Relaxed point defects in InP (F-43m)

Each is one defect in a periodic cell, named by the atoms that it adds and removes. Nearby atoms may have rearranged, and its site needn't be the most stable one. Unless it was free, the lattice is the bulk crystal's, which may come from another functional.

One interstitial Fe atom (FeIn27P27, atomic moments summing to 2 μB), loosely relaxed in r2SCAN:
55
Lattice="-8.8602 0 8.8602 0 8.8602 8.8602 -8.8602 8.8602 0" pbc="T T T"
In -0.051 0.076 0.048
In -5.903 2.961 2.945
In -5.908 8.836 2.934
P -4.425 4.426 4.429
P -7.38 7.373 4.423
P -10.335 10.332 4.433
In -11.714 5.872 5.849
In -5.935 0.055 5.935
In -8.85 2.954 5.905
In -2.943 2.961 5.903
In -5.901 5.907 5.902
In -8.871 8.845 5.897
In -2.933 8.835 5.909
In -5.881 11.639 5.886
P -7.378 4.426 7.379
P -10.335 7.359 7.378
P -4.419 7.37 7.384
P -13.276 10.346 7.387
P -7.386 10.281 7.398
P -10.316 13.284 7.38
In -5.905 2.951 8.846
In -11.812 8.851 8.848
In -11.785 14.765 8.839
In -8.857 5.902 8.863
In -14.806 5.955 8.857
In -5.892 8.837 8.88
In -8.846 11.808 8.85
P -10.335 4.425 10.339
P -13.283 7.374 10.328
P -7.367 7.352 10.348
P -10.314 10.308 10.321
P -4.429 10.332 10.341
P -13.241 13.253 10.286
P -7.373 13.288 10.319
P -16.232 10.364 10.367
P -10.349 16.24 10.352
In -14.704 14.715 11.726
In -11.81 5.907 11.811
In -8.843 8.846 11.815
In -11.801 11.796 11.804
In -17.701 11.85 11.841
In -8.835 14.767 11.786
In -11.836 17.698 11.837
P -10.286 13.26 13.244
P -10.326 7.372 13.287
P -13.25 10.264 13.254
P -7.386 10.347 13.279
P -16.222 13.312 13.384
P -13.35 16.248 13.358
Fe -14.319 14.24 14.327
In -8.86 5.949 14.807
P -10.367 10.367 16.234
P -13.375 13.324 16.221
P -16.292 16.321 16.291
In -11.846 11.852 17.704

One interstitial Fe atom (FeIn27P27, charge -2, atomic moments summing to 1.9 μB), loosely relaxed in r2SCAN:
55
Lattice="-8.8602 0 8.8602 0 8.8602 8.8602 -8.8602 8.8602 0" pbc="T T T"
In -5.884 8.773 2.906
P -4.399 4.403 4.41
P -7.376 7.351 4.412
P -10.297 10.324 4.397
In -11.599 5.888 5.801
In -5.886 5.887 5.894
In -8.871 8.821 5.895
In -2.908 8.788 5.883
In -5.923 11.523 5.905
In -11.784 11.783 5.895
P -10.275 13.244 7.35
P -7.368 4.4 7.374
P -10.335 7.368 7.404
P -4.404 7.356 7.381
P -13.247 10.28 7.362
P -7.437 10.255 7.444
In -14.719 11.774 8.802
In -11.743 14.73 8.776
In -8.857 0.03 8.853
In -8.844 5.888 8.855
In -5.889 8.823 8.873
In -11.72 8.924 8.929
In -8.934 11.726 8.936
P -13.203 13.241 10.159
P -10.314 4.383 10.315
P -13.245 7.353 10.288
P -7.393 7.373 10.345
P -16.197 10.328 10.333
P -4.392 10.33 10.296
P -7.346 13.239 10.284
P -10.301 16.208 10.309
P -10.469 10.465 10.472
In -5.797 5.889 11.604
In -8.926 8.929 11.724
In -8.771 14.727 11.749
In -11.776 5.898 11.786
In -5.889 11.784 11.791
In -17.616 11.863 11.85
In -11.804 17.675 11.798
In -12.528 12.47 12.525
P -10.161 13.244 13.206
P -10.282 7.359 13.256
P -13.293 10.127 13.283
P -7.353 10.281 13.254
P -13.283 16.228 13.314
P -16.135 13.3 13.402
Fe -14.049 14.017 14.021
In -8.8 11.778 14.721
In -17.694 14.749 14.747
In -14.742 17.703 14.749
P -13.41 13.325 16.107
P -10.333 10.338 16.201
P -16.241 16.249 16.25
In -11.864 11.881 17.607
In -14.742 14.743 17.703

One interstitial Fe atom (FeIn27P27, charge -4, atomic moments summing to 1.9 μB), loosely relaxed in r2SCAN:
55
Lattice="-8.8602 0 8.8602 0 8.8602 8.8602 -8.8602 8.8602 0" pbc="T T T"
In -2.895 0.101 2.882
In -8.74 6.018 2.914
P -4.412 4.447 4.41
P -7.315 7.5 4.405
P -10.29 10.378 4.417
In -8.799 2.958 5.856
In -2.942 2.966 5.906
In -5.884 5.971 5.879
In -8.917 8.815 5.922
In -8.755 14.603 5.856
In -6.903 12.463 6.895
P -10.375 7.288 7.343
P -4.425 7.509 7.317
P -7.361 4.468 7.354
P -13.257 10.288 7.353
P -10.353 13.27 7.404
P -7.617 10.13 7.619
In -2.917 6.018 8.718
In -5.878 14.587 8.714
In -8.769 0.025 8.762
In -5.865 2.955 8.789
In -8.835 5.933 8.893
In -11.8 8.795 8.867
In -5.938 8.797 8.943
In -9.044 11.743 9.043
P -13.159 13.3 10.111
P -10.325 4.412 10.341
P -13.346 7.322 10.279
P -16.187 10.34 10.284
P -4.415 10.398 10.261
P -10.28 16.307 10.267
P -7.41 13.276 10.354
P -7.274 7.233 10.466
P -10.478 10.255 10.501
In -11.79 5.957 11.783
In -8.844 8.772 11.806
In -14.601 8.986 11.814
In -17.62 11.849 11.802
In -5.905 11.828 11.795
In -11.941 11.97 11.921
In -14.454 14.574 11.867
P -16.052 13.207 13.196
P -10.151 13.309 13.164
P -13.185 16.326 13.221
P -10.308 7.341 13.341
P -7.344 10.289 13.259
P -13.421 10.567 13.402
Fe -13.94 12.674 13.93
In -11.845 8.996 14.602
In -11.764 14.665 14.551
In -14.721 17.682 14.733
P -13.165 13.222 15.996
P -10.288 10.339 16.175
P -16.2 16.212 16.183
In -11.772 11.88 17.602

One interstitial Fe atom (FeIn27P27, charge -3, atomic moments summing to 0.6 μB), loosely relaxed in r2SCAN:
55
Lattice="-8.8602 0 8.8602 0 8.8602 8.8602 -8.8602 8.8602 0" pbc="T T T"
In -0.247 0.268 0.229
P -4.416 4.409 4.415
P -7.368 7.382 4.39
P -10.336 10.344 4.374
In -5.883 5.911 5.876
In -8.878 8.892 5.852
In -11.787 11.762 5.879
In -8.869 14.842 6.056
P -10.265 7.324 7.328
P -13.262 10.266 7.343
P -7.339 10.284 7.34
P -7.345 4.4 7.351
P -4.394 7.381 7.36
P -10.328 13.247 7.373
In -11.795 8.761 8.787
In -14.744 11.736 8.81
In -8.807 11.778 8.805
In -11.733 14.791 8.834
In -8.847 5.858 8.866
In -5.851 8.889 8.877
In -6.052 14.852 8.868
P -13.151 13.166 10.188
P -10.308 4.393 10.334
P -13.28 7.326 10.302
P -7.304 7.318 10.282
P -10.243 10.203 10.263
P -4.387 10.345 10.341
P -7.382 13.258 10.33
P -16.249 10.485 10.446
P -10.489 16.302 10.472
In -14.632 14.635 11.62
In -14.769 8.845 11.721
In -11.712 11.719 11.72
In -8.854 14.799 11.73
In -11.773 5.877 11.779
In -8.766 8.753 11.809
In -5.891 11.769 11.792
In -17.56 12.097 12.126
In -12.134 17.612 12.149
P -13.181 10.218 13.172
P -10.199 13.181 13.166
P -10.295 7.326 13.284
P -7.334 10.267 13.282
P -15.871 13.606 13.571
P -13.605 15.849 13.593
In -14.674 11.643 14.665
In -8.811 11.745 14.749
In -11.622 14.664 14.651
In -11.731 8.845 14.757
In -14.908 17.687 14.931
Fe -15.134 15.096 15.128
P -13.59 13.614 15.866
P -10.464 10.494 16.238
P -16.507 16.433 16.505
In -12.112 12.122 17.582

One interstitial Fe atom (FeIn27P27, charge -1, atomic moments summing to 1.4 μB), loosely relaxed in r2SCAN:
55
Lattice="-8.8602 0 8.8602 0 8.8602 8.8602 -8.8602 8.8602 0" pbc="T T T"
In -5.936 5.934 0.005
In -0.07 0.099 0.069
P -4.427 4.426 4.432
P -7.38 7.378 4.421
P -10.332 10.343 4.433
In -5.841 11.641 5.836
In -8.85 2.943 5.909
In -5.901 5.911 5.904
In -8.872 8.854 5.901
In -11.811 11.811 5.909
In -5.962 0.014 5.963
In -8.856 14.802 5.95
P -7.379 4.427 7.382
P -10.344 7.342 7.352
P -4.415 7.376 7.387
P -13.288 10.329 7.386
P -7.364 10.299 7.373
P -10.327 13.278 7.384
In -5.903 2.944 8.846
In -11.81 8.834 8.836
In -8.837 11.804 8.841
In -11.781 14.765 8.84
In -8.871 5.906 8.869
In -5.897 8.851 8.88
P -10.336 4.416 10.342
P -7.356 7.343 10.346
P -13.281 7.372 10.328
P -10.302 10.292 10.306
P -4.43 10.339 10.342
P -13.23 13.246 10.27
P -7.377 13.275 10.332
P -16.237 10.382 10.384
P -10.36 16.245 10.37
In -14.683 14.71 11.73
In -11.801 5.907 11.81
In -14.765 8.836 11.783
In -8.838 8.833 11.815
In -11.791 11.789 11.79
In -5.91 11.806 11.818
In -8.83 14.764 11.784
In -17.667 11.899 11.894
In -11.862 17.688 11.867
P -13.226 10.238 13.232
P -10.264 13.243 13.228
P -10.321 7.371 13.296
P -7.388 10.327 13.296
P -16.178 13.356 13.417
P -13.378 16.243 13.381
Fe -14.296 14.249 14.286
In -11.726 14.711 14.666
In -11.78 8.84 14.775
P -13.412 13.37 16.161
P -10.387 10.391 16.251
P -16.32 16.315 16.334
In -11.911 11.914 17.677

One interstitial Fe atom (FeIn27P27, charge +1, atomic moments summing to 2.9 μB), relaxed in r2SCAN:
55
Lattice="-8.8602 0 8.8602 0 8.8602 8.8602 -8.8602 8.8602 0" pbc="T T T"
In -5.947 5.922 0.097
In -2.933 0.073 2.935
In -5.91 2.949 2.971
In -8.863 5.918 2.951
In -2.963 5.897 2.963
In -5.919 8.846 2.954
P -4.433 4.42 4.438
P -7.384 7.371 4.434
P -10.313 10.36 4.448
In -5.906 0.035 5.912
In -2.965 2.95 5.91
In -8.847 2.95 5.908
In -11.718 5.919 5.871
In -5.909 5.903 5.908
In -0.099 5.918 5.949
In -8.862 8.848 5.899
In -2.955 8.845 5.918
In -5.912 11.676 5.906
P -7.379 4.421 7.384
P -10.328 7.38 7.394
P -4.431 7.368 7.386
P -13.284 10.32 7.393
P -7.401 10.3 7.407
P -10.359 13.262 7.411
In -11.838 2.998 8.847
In -8.886 0.074 8.882
In -5.906 2.951 8.851
In -8.854 5.899 8.854
In -2.952 5.919 8.87
In -5.899 8.843 8.864
In -11.813 8.854 8.863
In -8.866 11.802 8.868
P -10.341 4.444 10.335
P -13.282 7.381 10.349
P -7.392 7.378 10.334
P -10.339 10.32 10.342
P -4.451 10.355 10.322
P -13.273 13.263 10.324
P -10.336 16.255 10.342
P -16.228 10.356 10.359
P -7.402 13.261 10.359
In -5.869 5.921 11.728
In -8.849 3.001 11.821
In -8.863 8.852 11.814
In -11.811 11.804 11.814
P -10.347 7.38 13.285
P -13.273 10.299 13.275
P -7.389 10.317 13.29
P -10.316 13.263 13.274
P -13.276 16.219 13.282
P -16.171 13.339 13.377
Fe -14.772 14.782 14.769
P -10.361 10.36 16.229
P -13.375 13.347 16.159
P -16.258 16.217 16.262

One interstitial Fe atom (FeIn27P27, charge +3, atomic moments summing to 4.3 μB), relaxed in r2SCAN:
55
Lattice="-8.8602 0 8.8602 0 8.8602 8.8602 -8.8602 8.8602 0" pbc="T T T"
In -2.917 2.921 0.043
In -0.054 0.061 0.053
In -5.912 5.92 0.166
In -2.906 0.06 2.906
In -0.045 2.919 2.913
In -5.904 2.97 2.972
In -8.844 5.912 2.974
In -2.975 5.896 2.975
In -5.915 8.838 2.976
P -4.435 4.424 4.439
P -7.377 7.368 4.442
P -10.331 10.331 4.474
In -5.91 0.164 5.909
In -8.845 2.97 5.912
In -2.972 2.97 5.908
In -11.653 5.919 5.906
In -5.907 5.9 5.909
In -0.165 5.918 5.911
In -8.842 8.837 5.905
In -2.973 8.837 5.914
In -5.908 11.646 5.909
P -7.379 4.425 7.381
P -10.317 7.404 7.419
P -4.436 7.367 7.379
P -13.265 10.349 7.415
P -7.405 10.308 7.411
P -10.354 13.263 7.409
In -5.912 2.97 8.845
In -8.842 5.896 8.843
In -2.973 5.911 8.846
In -5.9 8.836 8.844
In -11.801 8.877 8.877
In -8.864 11.811 8.866
P -10.338 4.462 10.34
P -7.416 7.405 10.32
P -16.206 10.332 10.347
P -4.469 10.332 10.335
P -10.34 10.351 10.34
P -13.272 13.263 10.323
P -10.337 16.202 10.341
P -13.26 7.405 10.361
P -7.405 13.264 10.359
In -5.908 5.918 11.655
In -8.878 8.878 11.799
In -11.814 11.814 11.814
P -10.358 7.405 13.26
P -13.268 10.308 13.27
P -7.412 10.35 13.264
P -10.319 13.264 13.273
P -16.17 13.351 13.37
P -13.353 16.174 13.357
Fe -14.769 14.766 14.771
P -10.345 10.333 16.208
P -13.366 13.354 16.172
P -16.184 16.174 16.186
